Relaxed surfaces of TeBi2Sb2 (R-3m)

Miller indices refer to the conventional cell with roughly a = 4.4 Å, c = 27.6 Å. A slab's termination, or an adsorbate's site, needn't be the most stable one. Unless it was free, the lattice is the bulk crystal's, which may come from another functional.

A (10-11) slab (8 Bi, 8 Sb and 4 Te atoms), relaxed in r2SCAN+rVV10 with the first 8 atoms held:
20
Lattice="4.4043 0 0 -2.2022 9.5315 0 0 0 28.8587" pbc="T T F"
Sb 2.202 6.125 11.783
Te 2.202 0.509 12.539
Sb 0 4.424 13.295
Bi 2.202 8.211 14.068
Bi 2.202 2.847 14.79
Sb 0 6.634 15.564
Te 0 1.018 16.319
Sb 2.202 4.933 17.075
Bi 2.202 1.504 7.179
Sb 0 5.078 8.132
Te 2.202 9.429 8.329
Sb 2.202 3.58 9.287
Bi -0.001 7.345 10.153
Bi 0 2.143 11.299
Bi 0 8.915 17.56
Bi 0.001 3.713 18.706
Sb 2.203 7.478 19.571
Te 2.202 1.629 20.53
Sb 0 5.98 20.727
Bi 0 0.023 21.679

A (01-18) slab (24 Bi, 24 Sb and 12 Te atoms), relaxed in r2SCAN+rVV10 with the first 26 atoms held:
60
Lattice="4.4043 0 0 0 27.7625 0 0 0 30.0338" pbc="T T F"
Bi 2.202 5.987 11.808
Bi 2.202 19.868 11.808
Te 0 8.292 12.421
Te 0 22.173 12.421
Bi 2.202 10.596 13.034
Bi 2.202 24.477 13.034
Sb 0 12.727 13.46
Sb 0 26.608 13.46
Sb 2.202 1.062 13.978
Sb 2.202 14.943 13.978
Bi 0 3.192 14.404
Bi 0 17.074 14.404
Te 2.202 5.497 15.017
Te 2.202 19.378 15.017
Bi 0 7.801 15.63
Bi 0 21.682 15.63
Sb 2.202 9.932 16.056
Sb 2.202 23.813 16.056
Sb 0 12.148 16.574
Sb 0 26.029 16.574
Bi 2.202 0.398 17
Bi 2.202 14.279 17
Te 0 2.702 17.613
Te 0 16.583 17.613
Bi 2.202 5.006 18.225
Bi 2.202 18.888 18.225
Te 0 0.034 7.123
Bi 2.202 1.948 7.559
Bi 2.202 16.034 7.956
Sb 0 4.467 8.542
Sb 0 17.967 8.506
Sb 2.202 6.327 8.717
Sb 2.202 20.597 8.875
Bi 0 8.816 9.463
Te 2.202 10.786 9.5
Bi 0 22.555 9.462
Te 2.202 25.136 9.674
Bi 0 13.315 10.521
Bi 0 27.109 10.464
Sb 2.202 1.712 10.578
Sb 2.202 15.309 10.81
Sb 0 3.724 11.362
Sb 0 17.805 11.405
Sb 0 7.07 18.628
Sb 0 21.151 18.672
Sb 2.202 9.565 19.224
Bi 0 11.56 19.512
Sb 2.202 23.163 19.456
Bi 0 25.528 19.57
Te 2.202 27.501 20.36
Te 2.202 14.089 20.534
Bi 0 2.32 20.572
Bi 0 16.059 20.571
Sb 2.202 4.277 21.159
Sb 2.202 18.547 21.317
Sb 0 6.908 21.528
Sb 0 20.407 21.492
Bi 2.202 8.84 22.078
Bi 2.202 22.927 22.474
Te 0 24.84 22.91

A (01-15) slab (10 Bi, 10 Sb and 5 Te atoms), relaxed in r2SCAN+rVV10 with the first 5 atoms held:
25
Lattice="4.4043 0 0 2.2022 11.3862 0 0 0 27.2605" pbc="T T F"
Te 4.404 0.739 13.63
Sb 4.404 5.294 13.631
Sb 2.202 7.57 13.63
Bi 4.404 9.741 13.559
Bi 2.202 3.122 13.702
Te 4.407 4.89 7.19
Sb 4.407 0.28 7.258
Bi 2.208 7.231 7.376
Bi 2.211 2.643 7.454
Sb 4.411 9.526 7.566
Bi 4.417 0.354 10.271
Sb 2.214 7.282 10.329
Te 2.212 2.766 10.383
Sb 4.413 9.622 10.475
Bi 4.409 5.181 10.582
Bi 2.197 7.682 16.678
Sb 2.194 3.241 16.786
Sb 4.393 5.581 16.932
Te 4.395 10.097 16.877
Bi 4.392 1.123 16.989
Sb 2.196 3.337 19.694
Bi 4.396 10.22 19.806
Bi 4.398 5.632 19.884
Sb 4.402 1.197 20.003
Te 2.199 7.973 20.071

A (10-14) slab (10 Bi, 10 Sb and 5 Te atoms), relaxed in r2SCAN+rVV10 with the first 11 atoms held:
25
Lattice="4.4043 0 0 0 10.7283 0 0 0 30.4592" pbc="T T F"
Te 2.202 8.92 11.871
Sb 0 4.99 12.543
Bi 2.202 1.173 13.154
Bi 0 7.747 13.947
Sb 2.202 3.93 14.558
Te 0 0 15.23
Sb 2.202 6.798 15.902
Bi 0 2.982 16.512
Bi 2.202 9.555 17.305
Sb 0 5.738 17.916
Te 2.202 1.808 18.588
Bi 0 4.264 7.252
Sb 2.202 0.71 7.738
Te 0 6.887 8.477
Sb 2.202 3.233 9.028
Bi 0 10.367 9.493
Bi 2.202 6.176 10.652
Sb 0 2.103 11.248
Sb 0 8.625 19.212
Bi 2.202 4.552 19.807
Bi 0 0.362 20.966
Sb 2.202 7.496 21.431
Te 0 3.842 21.983
Sb 2.202 10.019 22.721
Bi 0 6.464 23.207

A (01-12) slab (16 Bi, 16 Sb and 8 Te atoms), relaxed in r2SCAN+rVV10 with the first 16 atoms held:
40
Lattice="4.4043 0 0 0 19.5652 0 0 0 29.1925" pbc="T T F"
Bi 2.202 5.521 12.32
Bi 2.202 15.304 12.32
Sb 0 3.489 13.09
Sb 0 13.272 13.09
Sb 2.202 1.336 13.827
Sb 2.202 11.119 13.827
Bi 0 9.087 14.596
Bi 0 18.869 14.596
Te 2.202 6.808 15.3
Te 2.202 16.591 15.3
Bi 0 4.53 16.003
Bi 0 14.312 16.003
Sb 2.202 2.498 16.773
Sb 2.202 12.281 16.773
Sb 0 0.345 17.51
Sb 0 10.127 17.51
Bi 0 11.251 7.141
Te 2.202 9.309 7.5
Te 2.202 18.528 7.854
Bi 0 6.71 8.727
Bi 0 16.781 8.711
Sb 2.202 4.771 9.329
Sb 2.202 14.098 9.469
Sb 0 12.245 9.938
Sb 0 2.502 10.341
Bi 2.202 0.501 10.871
Bi 2.202 10.072 11.028
Te 0 7.963 11.434
Te 0 17.645 11.565
Bi 2.202 7.994 18.318
Bi 2.202 17.97 18.339
Te 0 5.845 18.913
Te 0 15.427 19.193
Bi 2.202 13.354 19.618
Bi 2.202 3.367 19.686
Sb 0 1.425 20.221
Sb 0 10.929 20.423
Sb 2.202 9.21 21.117
Sb 2.202 18.651 21.284
Bi 0 16.696 21.854

A (0001) slab (4 Bi, 4 Sb and 2 Te atoms), relaxed in r2SCAN+rVV10 with the first 4 atoms held:
10
Lattice="4.4043 0 0 -2.2022 3.8142 0 0 0 31.3354" pbc="T T F"
Sb 0 0 12.897
Bi 2.202 1.271 14.659
Te 0 2.543 16.676
Bi 0 0 18.694
Te 0 0 7.512
Bi 2.202 1.271 9.212
Sb 0 2.543 11.205
Sb 2.202 1.271 20.341
Sb 0 2.543 22.482
Bi 0 0 24.081
